Relaxed structures: LiGaPb2O6

In LiGaPb2O6, every Ga atom was replaced by Al, Sc or In. Each began in the structure of LiGaPb2O6, and the atoms and the lattice relaxed within its symmetry.

LiAlPb2O6 (P-31m), relaxed in PBEsol (VASP):
{"group": "P-31m", "cell": {"a": 5.328, "c": 4.629}, "sites": [["Al", "1a", 0, 0, 0], ["Li", "1b", 0, 0, 0.5], ["O", "6k", 0, 0.3, 0.7538], ["Pb", "2d", "1/3", "2/3", 0.5]]}

LiScPb2O6 (P-31m), relaxed in PBEsol (VASP):
{"group": "P-31m", "cell": {"a": 5.413, "c": 4.983}, "sites": [["Li", "1b", 0, 0, 0.5], ["O", "6k", 0, 0.3109, 0.7331], ["Pb", "2d", "1/3", "2/3", 0.5], ["Sc", "1a", 0, 0, 0]]}

LiInPb2O6 (P-31m), relaxed in PBEsol (VASP):
{"group": "P-31m", "cell": {"a": 5.462, "c": 5.057}, "sites": [["In", "1a", 0, 0, 0], ["Li", "1b", 0, 0, 0.5], ["O", "6k", 0, 0.3165, 0.7284], ["Pb", "2d", "1/3", "2/3", 0.5]]}

LiInPb2O6 (P-31m), held on the lattice of LiGaPb2O6, relaxed in r2SCAN (VASP):
{"group": "P-31m", "cell": {"a": 5.389, "c": 4.704}, "sites": [["In", "1a", 0, 0, 0], ["Li", "1b", 0, 0, 0.5], ["O", "6k", 0, 0.3204, 0.7368], ["Pb", "2d", "1/3", "2/3", 0.5]]}

LiInPb2O6 (P-31m), held on the lattice of LiGaPb2O6, relaxed in PBEsol (VASP):
{"group": "P-31m", "cell": {"a": 5.389, "c": 4.711}, "sites": [["In", "1a", 0, 0, 0], ["Li", "1b", 0, 0, 0.5], ["O", "6k", 0, 0.3208, 0.7381], ["Pb", "2d", "1/3", "2/3", 0.5]]}
